Relaxed surfaces of MgCd2Hg2Se5 (C2)

Miller indices refer to the conventional cell with roughly a = 13.6 Å, b = 6.1 Å, c = 9.6 Å, beta = 135.0°. A slab's termination, or an adsorbate's site, needn't be the most stable one. Unless it was free, the lattice is the bulk crystal's, which may come from another functional.

A (10-1) slab (6 Cd, 6 Hg, 3 Mg and 15 Se atoms), relaxed in r2SCAN+rVV10:
30
Lattice="6.0832 0 0 0 9.6294 0 0 0 29.6852" pbc="T T F"
Se 4.309 3.728 8.15
Hg 0.005 5.381 8.505
Se 1.794 6.943 9.092
Cd 5.634 2.046 9.678
Se 4.437 9.426 9.812
Mg 3.01 4.892 10.1
Se 1.625 2.886 10.987
Cd 0.086 7.822 10.975
Hg 3.223 0.772 11.901
Se 4.601 5.813 11.911
Hg 0.059 3.875 12.927
Se 1.494 8.708 13.006
Se 4.608 1.913 13.892
Cd 3.11 6.797 13.865
Mg 0.016 0.051 14.843
Se 1.599 4.866 14.843
Cd 3.11 2.935 15.82
Se 4.608 7.818 15.793
Se 1.494 1.023 16.679
Hg 0.059 5.856 16.758
Se 4.601 3.919 17.774
Hg 3.223 8.96 17.784
Cd 0.086 1.909 18.71
Se 1.625 6.846 18.698
Mg 3.01 4.84 19.585
Se 4.437 0.306 19.873
Cd 5.634 7.685 20.007
Se 1.794 2.788 20.593
Hg 0.005 4.351 21.18
Se 4.309 6.003 21.536

A (30-1) slab (10 Cd, 10 Hg, 5 Mg and 25 Se atoms), relaxed in r2SCAN+rVV10:
50
Lattice="6.0832 0 0 0 21.5238 0 0 0 23.0842" pbc="T T F"
Se 4.582 4.313 7.012
Se 4.611 8.62 7.007
Se 4.535 21.522 7.039
Se 4.671 13.005 7.116
Se 4.554 17.331 7.085
Hg 3.463 10.814 7.747
Cd 3.339 2.174 7.765
Hg 3.368 6.489 7.779
Cd 3.395 15.141 7.784
Mg 3.349 19.421 7.755
Hg 5.85 0.034 9.299
Hg 5.837 4.316 9.312
Cd 5.973 8.617 9.267
Se 1.371 10.815 9.349
Mg 6.01 12.936 9.289
Cd 5.975 17.281 9.291
Se 1.354 15.068 9.383
Se 1.44 19.426 9.393
Se 1.392 2.178 9.462
Se 1.409 6.457 9.485
Se 4.538 12.881 11.436
Mg 2.934 6.469 11.542
Se 4.436 8.567 11.473
Cd 2.93 10.758 11.479
Hg 2.971 15.057 11.51
Se 4.528 17.231 11.542
Se 4.538 0.057 11.648
Cd 2.93 2.181 11.605
Se 4.436 4.372 11.611
Hg 2.971 19.406 11.574
Se 1.409 6.482 13.599
Se 1.392 10.761 13.622
Se 1.371 2.124 13.735
Se 1.44 15.036 13.691
Se 1.354 19.395 13.701
Mg 6.01 0.002 13.795
Cd 5.973 4.322 13.817
Hg 5.837 8.623 13.773
Hg 5.85 12.905 13.785
Cd 5.975 17.181 13.793
Hg 3.463 2.125 15.337
Hg 3.368 6.45 15.305
Cd 3.339 10.765 15.319
Mg 3.349 15.041 15.329
Cd 3.395 19.322 15.3
Se 4.535 12.941 16.046
Se 4.554 17.132 15.999
Se 4.671 21.458 15.968
Se 4.611 4.319 16.077
Se 4.582 8.626 16.073

A (42-3) slab (10 Cd, 10 Hg, 5 Mg and 25 Se atoms), relaxed in r2SCAN+rVV10 with the first 10 atoms held:
50
Lattice="7.4642 0 0 -2.5455 17.5417 0 0 0 23.111" pbc="T T F"
Se 2.427 0.832 11.547
Se -0.013 7.875 11.484
Hg 2.454 14.045 11.533
Se 4.948 14.984 11.547
Mg 0.004 0.006 11.563
Hg 2.461 3.493 11.571
Se 4.968 4.394 11.565
Cd 4.948 7.031 11.555
Cd -0.024 10.518 11.564
Se 2.467 11.382 11.627
Se 4.999 4.328 6.99
Se 2.524 11.407 7.031
Se 2.585 0.811 7.074
Se 4.944 14.788 7.086
Se 0.112 7.74 7.16
Cd 2.768 3.281 7.79
Cd 5.275 6.773 7.798
Hg 0.335 10.227 7.785
Mg 2.73 13.813 7.755
Hg -2.185 17.254 7.802
Hg 6.09 3.558 9.237
Cd 3.705 0.04 9.327
Hg 3.592 10.613 9.284
Cd -1.35 14.051 9.32
Se 1.168 4.455 9.439
Mg 1.216 7.022 9.355
Se 3.623 7.909 9.429
Se -1.313 11.412 9.445
Se 1.157 14.92 9.365
Se 6.208 0.887 9.508
Se 6.225 0.874 13.621
Se 1.19 4.438 13.732
Se 3.681 7.978 13.667
Se -1.358 11.415 13.673
Se 1.127 14.96 13.67
Cd 3.704 0.067 13.784
Cd 6.171 3.52 13.796
Hg 1.126 7.142 13.815
Mg 3.694 10.546 13.778
Hg -1.417 14.104 13.858
Mg 2.759 3.329 15.341
Hg 5.285 6.745 15.336
Cd 0.307 10.316 15.322
Cd 2.756 13.806 15.307
Hg -2.138 17.323 15.358
Se 2.592 11.317 15.943
Se 2.628 0.913 16.024
Se 4.986 4.276 16.017
Se 0.041 7.857 16.094
Se 4.973 14.871 16.125

A (221) slab (10 Cd, 10 Hg, 5 Mg and 25 Se atoms), relaxed in r2SCAN+rVV10 with the first 10 atoms held:
50
Lattice="7.4312 0 0 -2.4124 17.5695 0 0 0 23.0977" pbc="T T F"
Cd 2.477 3.507 11.547
Hg 0.061 10.526 11.546
Se 2.569 11.414 11.497
Se 5.004 15.004 11.527
Se 2.406 0.87 11.565
Se 4.964 4.384 11.561
Hg 4.961 7.047 11.551
Se 0.067 7.862 11.601
Cd 2.536 14.055 11.564
Mg 5.014 17.563 11.559
Se 2.55 0.892 7
Se 4.979 4.32 7.017
Se 5.132 14.883 7.029
Se 0.108 7.795 7.07
Se 2.651 11.308 7.136
Mg 2.795 3.286 7.721
Cd 5.284 6.772 7.771
Hg 0.392 10.263 7.813
Hg 2.915 13.796 7.799
Cd -2.077 17.346 7.753
Hg 3.611 0.087 9.252
Hg 6.099 3.538 9.25
Cd 1.204 7.025 9.331
Mg 3.722 10.554 9.336
Cd -1.226 14.085 9.299
Se 1.242 4.375 9.371
Se 3.684 7.984 9.403
Se -1.299 11.436 9.427
Se 1.258 14.975 9.443
Se 6.184 0.867 9.49
Se 6.179 0.88 13.618
Se 1.207 4.476 13.657
Se 3.645 7.943 13.694
Se -1.238 11.479 13.672
Se 1.28 14.919 13.728
Hg 3.617 0.034 13.829
Cd 6.164 3.524 13.796
Mg 1.242 7.044 13.782
Cd 3.703 10.592 13.792
Hg -1.317 14.163 13.839
Hg 2.827 3.288 15.321
Hg 5.369 6.786 15.297
Cd 0.403 10.342 15.319
Mg 2.834 13.85 15.394
Cd -2.106 17.342 15.36
Se 0.189 7.853 15.958
Se 2.624 11.437 16.026
Se 2.55 0.826 16.101
Se 5.077 4.324 16.055
Se 5.018 14.89 16.11
